Relaxed structures from a DFT study of a free-standing (101) film of 8 cation layers cut from polar orthorhombic (Pca21) ZrO2; polar axis c, with 1 HCl taken up on each face per 37 Å² cell, faces named by its polarization as cut

They can include metastable forms, forms that only their symmetry keeps from distorting, and reference structures, such as a clean host or a free molecule. Many lattices were held, and may come from another functional. Learned potentials proposed many of the starting structures, and made any amorphous part.

A film (2 Cl, 2 H, 32 O and 16 Zr atoms), relaxed in r2SCAN+rVV10:
52
Lattice="5.0622 0 0 0 7.3253 0 0 0 31.1" pbc="T T F"
Cl 0.454 0.6 7.002
H 4.459 2.42 8.088
O 4.563 2.963 8.882
O 2.439 5.772 9.042
Zr 1.275 0.09 9.241
O 2.119 2.073 9.414
Zr 1.232 4.063 9.443
O 0.008 5.726 9.441
O 4.947 0.621 10.667
Zr 3.636 2.171 10.821
Zr 3.756 5.829 10.945
O 2.542 4.137 10.998
O 2.448 0.104 11.111
O 0.028 3.749 11.176
O 2.574 2.221 12.626
O 4.967 6.046 12.593
Zr 1.259 0.276 12.862
Zr 1.292 3.851 12.878
O 0.082 1.937 13.085
O 2.423 5.615 13.063
O 2.541 0.419 14.464
O 5.036 4.119 14.46
Zr 3.808 2.062 14.644
Zr 3.78 5.737 14.602
O 0.01 0.022 14.834
O 2.502 3.674 14.789
O 0.01 2.221 16.289
O 2.577 5.868 16.284
Zr 1.302 0.168 16.443
Zr 1.293 3.846 16.491
O 2.56 1.801 16.602
O 0.074 5.502 16.71
O 2.728 3.918 17.939
O 0.124 0.37 18.122
Zr 3.809 1.976 18.24
Zr 3.812 5.622 18.29
O 2.667 0.026 18.419
O 0.091 3.596 18.515
O 2.454 2.136 19.891
Zr 1.349 0.095 20.01
O 2.307 5.408 20.026
O 4.859 5.935 20.133
Zr 1.138 3.725 20.277
O 5.009 1.556 20.474
O 2.601 0.15 21.647
O 4.747 3.791 21.606
Zr 3.553 2.062 21.847
Zr 3.548 5.453 21.798
O 2.336 3.708 22.056
O 4.533 6.12 23.309
H 4.624 6.899 23.875
Cl 4.366 1.775 24.098

A film (2 Cl, 2 H, 32 O and 16 Zr atoms), relaxed in r2SCAN+rVV10:
52
Lattice="5.0622 0 0 0 7.3253 0 0 0 31.1" pbc="T T F"
Cl 0.784 0.91 6.982
H 4.482 2.522 8.199
O 4.533 3.13 8.952
O 2.497 5.818 9.032
Zr 1.278 0.165 9.252
O 0.066 5.788 9.305
Zr 1.296 4.153 9.494
O 2.06 2.156 9.658
O 4.599 0.653 10.301
Zr 3.795 5.954 10.803
Zr 3.747 2.361 10.914
O 0.006 4.029 11.194
O 2.53 4.282 11.158
O 2.115 7.201 11.192
O 2.516 2.138 12.622
O 4.574 6.465 12.647
O 5.047 1.948 12.821
Zr 1.265 3.825 12.924
Zr 1.263 0.276 13.008
O 2.015 5.64 13.499
O 4.561 4.132 14.058
Zr 3.798 2.141 14.505
Zr 3.789 5.922 14.634
O 2.523 0.48 14.693
O 2.042 3.305 14.835
O 5.048 0.271 14.901
O 4.588 2.612 16.318
O 2.519 5.703 16.318
O 5.036 5.47 16.546
Zr 1.284 0.036 16.554
Zr 1.247 3.802 16.644
O 2.082 1.845 17.041
O 4.715 0.313 17.822
Zr 3.765 2.043 18.238
O 2.557 3.979 18.232
Zr 3.783 5.685 18.277
O 2.264 7.103 18.508
O 0.014 3.656 18.602
O 2.638 2.024 20.049
O 4.971 5.955 19.982
Zr 1.383 3.659 20.202
O 2.501 5.412 20.275
Zr 1.486 0.042 20.417
O 0.147 1.615 20.4
O 0.045 3.848 21.674
Zr 3.876 5.48 21.74
O 3.001 0.155 21.836
Zr 3.875 2.107 21.906
O 2.681 3.696 22.108
O 0.54 6.598 22.312
H 0.653 7.138 23.109
Cl 4.832 1.702 24.118

A film (2 Cl, 2 H, 32 O and 16 Zr atoms), relaxed in r2SCAN+rVV10:
52
Lattice="5.0622 0 0 0 7.3253 0 0 0 31.7" pbc="T T F"
Cl 2 3.548 6.977
H 4.188 3.012 8.128
O 4.621 3.109 8.987
O 2.697 5.93 9.051
Zr 1.471 4.138 9.292
O 0.251 5.778 9.268
Zr 1.468 0.161 9.474
O 2.164 2.08 9.724
O 4.683 0.603 10.325
Zr 3.97 5.866 10.787
Zr 3.905 2.377 10.933
O 2.662 4.242 11.089
O 0.147 4.027 11.187
O 2.187 7.087 11.269
O 2.645 2.092 12.623
O 4.668 6.463 12.662
O 0.111 1.928 12.796
Zr 1.388 3.797 12.879
Zr 1.368 0.262 13.088
O 2.103 5.598 13.532
O 4.627 4.096 13.996
Zr 3.916 2.131 14.498
Zr 3.917 5.898 14.611
O 2.646 0.445 14.761
O 2.084 3.194 14.84
O 0.113 0.288 14.898
O 4.599 2.673 16.333
O 2.64 5.599 16.289
O 0.114 5.444 16.448
Zr 1.389 7.299 16.583
Zr 1.379 3.762 16.657
O 2.069 1.79 17.2
O 4.631 0.275 17.656
Zr 3.919 5.632 18.164
Zr 3.877 2.081 18.273
O 2.617 3.98 18.358
O 0.087 3.772 18.523
O 2.18 6.78 18.54
O 0.13 1.607 19.985
O 4.806 5.996 19.975
O 2.657 1.967 20.079
Zr 1.282 3.587 20.199
Zr 1.4 7.264 20.394
O 2.181 5.211 20.912
O 4.697 3.713 21.466
Zr 4.02 1.701 21.724
O 2.781 0.092 21.837
Zr 3.964 5.683 21.969
O 0.156 0.097 22.123
Cl 2.091 2.804 22.981
O 3.985 5.386 23.876
H 4.42 5.326 24.723

A film (2 Cl, 2 H, 32 O and 16 Zr atoms), relaxed in r2SCAN+rVV10:
52
Lattice="5.0622 0 0 0 7.3253 0 0 0 31.8" pbc="T T F"
H 1.535 0.915 6.985
O 1.36 0.516 7.833
Cl 4.597 3.09 8.712
O 2.661 5.783 9.585
Zr 1.412 0.187 9.727
O 0.227 5.783 9.876
Zr 1.464 4.172 9.983
O 2.15 2.162 10.223
O 4.706 0.668 10.803
Zr 3.908 5.938 11.317
Zr 3.782 2.281 11.51
O 0.099 3.898 11.625
O 2.633 4.272 11.72
O 2.27 7.226 11.736
O 2.586 2.114 13.187
O 4.696 6.412 13.168
O 0.053 1.896 13.356
Zr 1.316 3.805 13.438
Zr 1.359 0.245 13.535
O 2.08 5.606 14.05
O 4.576 4.09 14.509
Zr 3.875 2.121 15.047
Zr 3.893 5.901 15.14
O 2.615 0.434 15.251
O 0.076 0.275 15.423
O 2.051 3.227 15.38
O 2.635 5.601 16.831
O 4.611 2.68 16.857
O 0.095 5.438 16.96
Zr 1.36 7.302 17.077
Zr 1.374 3.772 17.228
O 2.082 1.781 17.686
O 4.614 0.273 18.201
Zr 3.901 5.621 18.687
Zr 3.901 2.109 18.78
O 2.621 3.955 18.933
O 2.072 6.706 19.042
O 0.081 3.817 19.077
O 2.587 1.784 20.42
O 0.039 1.638 20.593
O 4.596 6.161 20.564
Zr 1.303 3.47 20.847
Zr 1.32 7.274 20.83
O 2.018 5.292 21.399
O 4.607 3.787 21.98
Zr 3.707 1.853 22.214
O 2.641 0.111 22.396
Zr 3.739 5.617 22.436
O 2.113 2.871 22.637
O 0.05 0.073 22.818
H 0.674 0.049 23.554
Cl 3.696 5.275 24.815
